Relaxed structures from a DFT study of the Ga vacancy at the Ga core of the 30° Shockley partial in GaAs (F-43m)

They can include metastable forms and reference structures, such as a clean host or a free molecule. Learned potentials proposed many of the starting structures, and made any amorphous part.

The defect in the perfect supercell (As288Ga287, net moment 3 μB), relaxed in r2SCAN:
575
Lattice="20.8284 -19.6372 0 20.8284 19.6372 0 0 0 16.0337" pbc="T T T"
As 20.827 -17.183 0
Ga 23.142 -16.364 0
As 16.2 -13.912 0
As 23.145 -13.909 0
Ga 18.515 -13.093 0
Ga 25.461 -13.089 -0.001
As 11.571 -10.638 0
As 18.516 -10.637 0
As 25.463 -10.634 -0.001
Ga 13.886 -9.82 0
Ga 20.831 -9.818 0
As 13.886 -7.364 0
As 20.832 -7.363 0
Ga 9.255 -6.546 0
Ga 16.201 -6.545 0
Ga 23.149 -6.545 -0.001
As 9.256 -4.091 0
As 16.2 -4.09 0
As 23.146 -4.09 -0.001
Ga 4.626 -3.272 0
Ga 11.57 -3.272 0
Ga 18.515 -3.271 0
As 4.627 -0.818 0
As 11.57 -0.817 0
As 18.514 -0.816 0
As 25.459 -0.82 -0.001
As 39.339 -0.822 0
Ga 6.941 0.002 0
Ga 13.884 0.003 0
Ga 20.829 0.001 -0.001
As 34.714 2.449 -0.001
As 6.943 2.457 0
As 13.884 2.458 -0.001
As 20.828 2.456 0
As 27.772 2.452 0
Ga 9.257 3.278 -0.001
Ga 16.198 3.278 0
Ga 23.143 3.273 0
Ga 30.087 3.267 0
Ga 37.028 3.268 0
As 9.26 5.732 0
As 23.141 5.728 0
As 30.086 5.724 0
Ga 25.456 6.545 0
Ga 32.4 6.543 0
Ga 18.511 6.551 0
As 25.455 9 0
Ga 20.822 9.82 0
Ga 27.77 9.817 0
As 20.822 12.274 -0.001
As 27.769 12.272 0
Ga 23.136 13.092 0
As 23.139 15.546 0
Ga 20.824 19.635 -0.001
Ga 33.577 -6.559 1.941
Ga 19.67 -16.365 2.004
As 19.673 -13.91 2.004
As 26.615 -13.908 2.004
Ga 15.043 -13.094 2.004
Ga 21.987 -13.09 2.004
As 15.044 -10.638 2.004
As 21.989 -10.635 2.003
As 28.934 -10.634 2.002
Ga 10.414 -9.82 2.004
Ga 17.358 -9.819 2.004
Ga 24.306 -9.817 2.003
As 10.413 -7.365 2.004
As 17.359 -7.363 2.004
As 24.313 -7.363 2
As 31.25 -7.357 1.994
Ga 12.728 -6.546 2.004
Ga 19.674 -6.544 2.004
Ga 26.634 -6.545 1.997
As 5.783 -4.091 2.004
As 12.728 -4.09 2.004
As 19.672 -4.089 2.004
As 26.621 -4.091 2.002
As 33.553 -4.099 1.994
Ga 8.098 -3.272 2.004
Ga 15.042 -3.272 2.004
Ga 21.988 -3.272 2.003
Ga 28.939 -3.28 1.996
Ga 35.864 -3.283 1.995
As 1.154 -0.819 2.004
As 8.099 -0.817 2.004
As 15.042 -0.816 2.004
As 21.986 -0.817 2.004
As 28.931 -0.824 2.002
As 35.87 -0.825 2.003
Ga 3.468 0 2.004
Ga 10.413 0.003 2.004
Ga 17.356 0.003 2.004
Ga 24.302 -0.001 2.003
Ga 31.249 -0.018 1.997
Ga 38.181 -0.004 2.003
As 31.246 2.443 2
As 3.47 2.455 2.004
As 10.413 2.458 2.004
As 17.355 2.459 2.004
As 24.3 2.454 2.004
As 38.185 2.453 2.004
Ga 5.785 3.275 2.004
Ga 12.727 3.278 2.003
Ga 19.67 3.275 2.004
Ga 26.615 3.271 2.004
Ga 33.558 3.267 2.004
As 12.726 5.733 2.002
As 19.669 5.73 2.004
As 26.613 5.726 2.005
As 33.558 5.724 2.003
Ga 21.984 6.547 2.005
Ga 28.928 6.542 2.004
Ga 8.101 6.551 2.003
Ga 15.035 6.56 1.995
As 15.033 9.019 1.992
As 21.982 9.001 2.004
As 28.928 8.998 2.004
Ga 10.422 9.828 1.994
Ga 17.348 9.825 2
Ga 24.297 9.819 2.004
As 17.336 12.275 1.993
As 24.295 12.273 2.004
Ga 19.655 13.094 1.996
Ga 26.61 13.091 2.004
As 19.665 15.547 2.002
Ga 21.98 16.364 2.003
As 20.828 -17.183 4.008
Ga 23.141 -16.364 4.008
As 16.201 -13.91 4.008
As 23.143 -13.909 4.008
Ga 18.515 -13.091 4.008
Ga 25.458 -13.09 4.008
As 11.572 -10.639 4.008
As 18.517 -10.636 4.008
As 25.46 -10.636 4.008
Ga 13.887 -9.819 4.008
Ga 20.832 -9.818 4.008
Ga 27.776 -9.818 4.006
As 13.887 -7.364 4.008
As 20.835 -7.363 4.007
As 27.779 -7.364 4.007
Ga 9.255 -6.546 4.009
Ga 16.202 -6.545 4.008
Ga 23.152 -6.545 4.006
Ga 30.095 -6.547 4
As 9.255 -4.091 4.008
As 16.2 -4.09 4.008
As 23.147 -4.091 4.007
As 30.089 -4.093 4.006
As 37.024 -4.092 4.005
Ga 4.625 -3.273 4.008
Ga 11.57 -3.272 4.008
Ga 18.515 -3.271 4.008
Ga 25.463 -3.275 4.006
Ga 32.405 -3.281 4
As 4.626 -0.818 4.008
As 11.57 -0.817 4.008
As 18.514 -0.815 4.009
As 25.46 -0.82 4.007
As 32.403 -0.825 4.007
As 39.34 -0.82 4.008
Ga 6.941 0.001 4.008
Ga 13.884 0.003 4.008
Ga 20.829 0.001 4.008
Ga 27.776 -0.004 4.006
Ga 34.716 -0.005 4.006
As 6.942 2.455 4.008
As 13.883 2.458 4.008
As 20.827 2.457 4.009
As 27.773 2.451 4.007
As 34.715 2.451 4.008
Ga 9.256 3.276 4.008
Ga 16.196 3.28 4.006
Ga 23.143 3.273 4.009
Ga 30.089 3.264 4.006
Ga 37.028 3.271 4.008
As 9.257 5.73 4.008
As 16.194 5.738 4.004
As 23.141 5.728 4.009
As 30.088 5.721 4.007
Ga 18.51 6.549 4.007
Ga 25.456 6.545 4.009
Ga 32.401 6.542 4.008
Ga 11.571 6.552 4.007
As 11.57 9.004 4.005
As 18.509 9.004 4.007
As 25.454 9 4.009
Ga 13.884 9.825 4.003
Ga 20.823 9.821 4.007
Ga 27.77 9.816 4.009
As 13.882 12.275 3.994
As 20.816 12.275 4.005
As 27.768 12.272 4.009
Ga 16.193 13.091 4.004
Ga 23.134 13.093 4.006
As 23.138 15.547 4.008
Ga 18.508 16.362 4.008
Ga 20.825 19.636 4.008
Ga 19.67 -16.365 6.013
As 19.672 -13.91 6.013
As 26.615 -13.909 6.013
Ga 15.044 -13.092 6.013
Ga 21.986 -13.091 6.013
As 15.044 -10.637 6.013
As 21.988 -10.636 6.012
As 28.931 -10.635 6.012
Ga 10.414 -9.821 6.013
Ga 17.359 -9.818 6.013
Ga 24.303 -9.819 6.012
As 10.413 -7.365 6.013
As 17.361 -7.363 6.012
As 24.306 -7.364 6.012
As 31.244 -7.364 6.012
Ga 12.728 -6.546 6.012
Ga 19.677 -6.544 6.012
Ga 26.621 -6.546 6.012
Ga 33.556 -6.545 6.012
As 5.782 -4.092 6.013
As 12.728 -4.09 6.013
As 19.674 -4.089 6.012
As 26.618 -4.092 6.012
As 33.557 -4.092 6.013
Ga 8.097 -3.273 6.013
Ga 15.042 -3.271 6.012
Ga 21.989 -3.273 6.012
Ga 28.934 -3.277 6.012
Ga 35.871 -3.278 6.013
As 1.155 -0.818 6.013
As 8.098 -0.818 6.013
As 15.041 -0.816 6.013
As 21.987 -0.818 6.012
As 28.931 -0.821 6.012
As 35.87 -0.822 6.013
Ga 3.469 0 6.013
Ga 10.412 0.002 6.013
Ga 17.355 0.005 6.012
Ga 24.303 -0.001 6.012
Ga 31.246 -0.007 6.012
Ga 38.183 -0.003 6.013
As 31.245 2.449 6.013
As 3.471 2.455 6.013
As 10.412 2.456 6.013
As 17.353 2.463 6.013
As 24.301 2.453 6.012
As 38.185 2.453 6.013
Ga 5.785 3.274 6.013
Ga 12.726 3.276 6.013
Ga 19.669 3.276 6.013
Ga 26.616 3.27 6.012
Ga 33.559 3.269 6.013
As 12.726 5.73 6.013
As 19.667 5.731 6.013
As 26.614 5.725 6.012
As 33.558 5.725 6.013
Ga 8.101 6.548 6.012
Ga 21.982 6.548 6.013
Ga 28.93 6.54 6.013
Ga 15.038 6.551 6.013
As 15.039 9.005 6.013
As 21.98 9.002 6.013
As 28.929 8.996 6.013
Ga 10.419 9.82 6.012
Ga 17.352 9.821 6.013
Ga 24.296 9.819 6.013
As 17.351 12.274 6.014
As 24.29 12.274 6.013
Ga 19.665 13.093 6.013
Ga 26.608 13.091 6.013
As 19.668 15.547 6.013
Ga 21.981 16.365 6.013
As 20.828 -17.183 8.017
Ga 23.142 -16.364 8.017
As 16.201 -13.911 8.017
As 23.143 -13.909 8.017
Ga 18.515 -13.091 8.017
Ga 25.458 -13.09 8.017
As 11.572 -10.639 8.017
As 18.517 -10.636 8.017
As 25.46 -10.636 8.017
Ga 13.887 -9.82 8.017
Ga 20.832 -9.818 8.017
Ga 27.776 -9.818 8.018
As 13.887 -7.364 8.017
As 20.835 -7.363 8.018
As 27.778 -7.364 8.017
Ga 9.255 -6.546 8.016
Ga 16.202 -6.545 8.016
Ga 23.152 -6.545 8.018
Ga 30.094 -6.547 8.023
As 9.255 -4.091 8.017
As 16.2 -4.09 8.017
As 23.146 -4.091 8.017
As 30.089 -4.093 8.018
As 37.024 -4.092 8.021
Ga 4.625 -3.273 8.017
Ga 11.57 -3.272 8.017
Ga 18.515 -3.271 8.016
Ga 25.463 -3.275 8.018
Ga 32.405 -3.281 8.024
As 4.626 -0.818 8.017
As 11.57 -0.817 8.017
As 18.514 -0.815 8.016
As 25.46 -0.82 8.017
As 32.402 -0.825 8.018
As 39.34 -0.82 8.018
Ga 6.941 0.001 8.017
Ga 13.884 0.003 8.017
Ga 20.829 0.001 8.016
Ga 27.775 -0.004 8.018
Ga 34.716 -0.005 8.019
As 6.942 2.455 8.017
As 13.883 2.458 8.017
As 20.828 2.456 8.016
As 27.773 2.451 8.017
As 34.715 2.451 8.017
Ga 9.256 3.276 8.017
Ga 16.195 3.28 8.019
Ga 23.143 3.273 8.016
Ga 30.089 3.264 8.019
Ga 37.028 3.271 8.017
As 9.257 5.73 8.017
As 16.194 5.738 8.021
As 23.141 5.728 8.016
As 30.088 5.721 8.018
Ga 18.51 6.549 8.019
Ga 25.456 6.545 8.016
Ga 32.401 6.542 8.017
Ga 11.571 6.551 8.018
As 11.57 9.004 8.02
As 18.509 9.004 8.019
As 25.455 9 8.016
Ga 13.883 9.825 8.022
Ga 20.823 9.821 8.019
Ga 27.77 9.816 8.016
As 13.882 12.275 8.031
As 20.816 12.274 8.022
As 27.768 12.271 8.016
Ga 16.193 13.091 8.023
Ga 23.133 13.093 8.02
As 23.138 15.547 8.018
Ga 18.508 16.362 8.018
Ga 20.825 19.636 8.017
Ga 19.671 -16.365 10.021
As 19.673 -13.91 10.021
As 26.615 -13.908 10.021
Ga 15.043 -13.094 10.021
Ga 21.988 -13.091 10.021
As 15.044 -10.638 10.021
As 21.989 -10.636 10.021
As 28.933 -10.634 10.022
Ga 10.414 -9.82 10.021
Ga 17.358 -9.819 10.021
Ga 24.306 -9.817 10.021
As 10.413 -7.365 10.021
As 17.359 -7.364 10.021
As 24.312 -7.363 10.024
As 31.248 -7.358 10.029
Ga 12.728 -6.546 10.021
Ga 19.674 -6.544 10.021
Ga 26.633 -6.545 10.027
As 5.783 -4.091 10.021
As 12.728 -4.091 10.021
As 19.672 -4.089 10.021
As 26.62 -4.092 10.022
As 33.552 -4.098 10.032
Ga 8.098 -3.272 10.021
Ga 15.042 -3.272 10.021
Ga 21.988 -3.272 10.021
Ga 28.938 -3.28 10.028
Ga 35.864 -3.284 10.031
As 1.154 -0.819 10.022
As 8.099 -0.817 10.021
As 15.042 -0.816 10.021
As 21.987 -0.817 10.021
As 28.931 -0.824 10.023
As 35.87 -0.825 10.023
Ga 3.468 0 10.021
Ga 10.413 0.002 10.021
Ga 17.356 0.003 10.021
Ga 24.302 -0.001 10.021
Ga 31.249 -0.018 10.028
Ga 38.181 -0.004 10.022
As 31.246 2.443 10.025
As 3.471 2.455 10.021
As 10.413 2.457 10.021
As 17.355 2.459 10.021
As 24.3 2.454 10.021
As 38.185 2.452 10.021
Ga 5.785 3.275 10.021
Ga 12.727 3.277 10.022
Ga 19.671 3.275 10.021
Ga 26.615 3.271 10.021
Ga 33.558 3.267 10.021
As 12.726 5.732 10.023
As 19.669 5.73 10.022
As 26.614 5.726 10.021
As 33.558 5.724 10.022
Ga 21.984 6.547 10.021
Ga 28.928 6.542 10.021
Ga 8.101 6.551 10.022
Ga 15.035 6.559 10.03
As 15.033 9.019 10.033
As 21.982 9.001 10.022
As 28.928 8.998 10.021
Ga 10.421 9.828 10.03
Ga 17.348 9.825 10.026
Ga 24.297 9.818 10.021
As 17.334 12.275 10.035
As 24.295 12.273 10.021
Ga 19.654 13.094 10.03
Ga 26.61 13.091 10.021
As 19.665 15.546 10.024
Ga 21.98 16.364 10.023
Ga 33.573 -6.557 10.081
As 20.828 -17.183 12.025
Ga 23.142 -16.364 12.025
As 16.2 -13.913 12.026
As 23.145 -13.909 12.025
Ga 18.515 -13.093 12.025
Ga 25.461 -13.089 12.025
As 11.571 -10.639 12.025
As 18.516 -10.637 12.025
As 25.463 -10.634 12.026
Ga 13.886 -9.82 12.025
Ga 20.831 -9.818 12.025
Ga 27.781 -9.813 12.028
As 13.886 -7.364 12.025
As 20.832 -7.363 12.025
As 27.795 -7.362 12.034
Ga 9.255 -6.546 12.025
Ga 16.201 -6.545 12.025
Ga 23.149 -6.545 12.025
As 9.256 -4.091 12.025
As 16.2 -4.09 12.025
As 23.145 -4.09 12.025
As 30.098 -4.099 12.026
As 37.019 -4.098 12.036
Ga 4.626 -3.273 12.025
Ga 11.57 -3.272 12.025
Ga 18.515 -3.271 12.025
Ga 25.462 -3.275 12.027
As 4.627 -0.818 12.025
As 11.57 -0.817 12.025
As 18.514 -0.816 12.025
As 25.459 -0.82 12.025
As 32.406 -0.842 12.035
As 39.339 -0.822 12.026
Ga 6.941 0.002 12.025
Ga 13.884 0.002 12.025
Ga 20.829 0.001 12.025
Ga 27.776 -0.004 12.027
Ga 34.712 -0.011 12.029
As 34.714 2.448 12.026
As 6.943 2.457 12.025
As 13.884 2.457 12.025
As 20.828 2.456 12.025
As 27.772 2.452 12.025
Ga 9.257 3.277 12.026
Ga 16.197 3.278 12.025
Ga 23.143 3.273 12.025
Ga 30.087 3.267 12.025
Ga 37.028 3.268 12.026
As 9.259 5.732 12.025
As 16.197 5.733 12.027
As 23.141 5.728 12.025
As 30.086 5.724 12.025
Ga 25.456 6.545 12.025
Ga 32.4 6.542 12.025
Ga 11.572 6.558 12.028
Ga 18.511 6.551 12.025
As 11.575 9.009 12.033
As 18.509 9.004 12.028
As 25.455 9 12.025
Ga 20.822 9.819 12.026
Ga 27.77 9.817 12.025
Ga 13.875 9.881 12.042
As 20.822 12.274 12.028
As 27.769 12.272 12.025
Ga 16.134 13.081 12.045
Ga 23.136 13.092 12.026
As 23.139 15.546 12.026
Ga 18.501 16.359 12.028
Ga 20.824 19.635 12.026
Ga 30.137 -6.558 12.074
Ga 32.431 -3.317 12.08
As 13.806 12.326 12.158
Ga 19.668 -16.37 14.03
As 19.67 -13.913 14.03
As 26.622 -13.901 14.029
Ga 15.043 -13.094 14.029
Ga 21.986 -13.093 14.029
As 15.043 -10.638 14.029
As 21.988 -10.637 14.029
As 28.947 -10.617 14.029
Ga 10.414 -9.82 14.029
Ga 17.358 -9.819 14.029
Ga 24.304 -9.818 14.029
Ga 31.266 -9.748 14.029
As 10.413 -7.365 14.029
As 17.359 -7.364 14.029
As 24.306 -7.363 14.029
As 31.414 -7.302 14.027
Ga 12.728 -6.546 14.029
Ga 19.674 -6.545 14.029
Ga 26.627 -6.547 14.029
As 33.554 -4.283 14.03
As 5.784 -4.091 14.03
As 12.728 -4.091 14.029
As 19.672 -4.09 14.029
As 26.621 -4.092 14.029
Ga 8.098 -3.272 14.029
Ga 15.042 -3.272 14.029
Ga 21.988 -3.273 14.029
Ga 28.943 -3.283 14.029
Ga 35.806 -3.318 14.03
As 1.156 -0.818 14.03
As 8.099 -0.817 14.03
As 15.042 -0.817 14.029
As 21.986 -0.818 14.029
As 28.932 -0.825 14.029
As 35.859 -0.842 14.03
Ga 3.471 0.002 14.029
Ga 10.413 0.002 14.029
Ga 17.356 0.003 14.029
Ga 24.302 -0.001 14.029
Ga 31.248 -0.011 14.03
Ga 38.175 -0.017 14.03
As 31.244 2.448 14.03
As 38.18 2.445 14.03
As 3.473 2.458 14.03
As 10.414 2.457 14.029
As 17.355 2.458 14.029
As 24.3 2.454 14.029
Ga 5.789 3.279 14.029
Ga 12.727 3.278 14.029
Ga 19.67 3.276 14.029
Ga 26.615 3.271 14.029
Ga 33.557 3.267 14.029
As 12.728 5.732 14.029
As 19.669 5.73 14.03
As 26.613 5.726 14.03
As 33.557 5.724 14.029
Ga 21.983 6.547 14.029
Ga 28.928 6.542 14.029
Ga 8.112 6.56 14.029
Ga 15.039 6.558 14.03
As 15.032 9.01 14.03
As 21.982 9.001 14.03
As 28.928 8.998 14.029
Ga 17.344 9.828 14.03
Ga 24.296 9.819 14.029
As 17.344 12.28 14.031
As 24.296 12.273 14.03
Ga 19.657 13.091 14.03
Ga 26.61 13.091 14.029
As 19.667 15.546 14.03
Ga 21.981 16.364 14.03
As 13.805 12.33 15.894
Ga 27.781 -9.813 16.03
As 27.797 -7.362 16.023
Ga 30.139 -6.557 15.983
As 30.099 -4.098 16.032
As 37.02 -4.099 16.025
Ga 25.462 -3.275 16.031
Ga 32.432 -3.317 15.979
As 32.406 -0.841 16.024
Ga 27.776 -0.004 16.031
Ga 34.712 -0.011 16.03
As 16.197 5.733 16.032
Ga 11.572 6.559 16.031
As 11.576 9.01 16.025
As 18.509 9.004 16.032
Ga 13.875 9.886 16.017
Ga 16.132 13.079 16.018
Ga 18.502 16.359 16.031
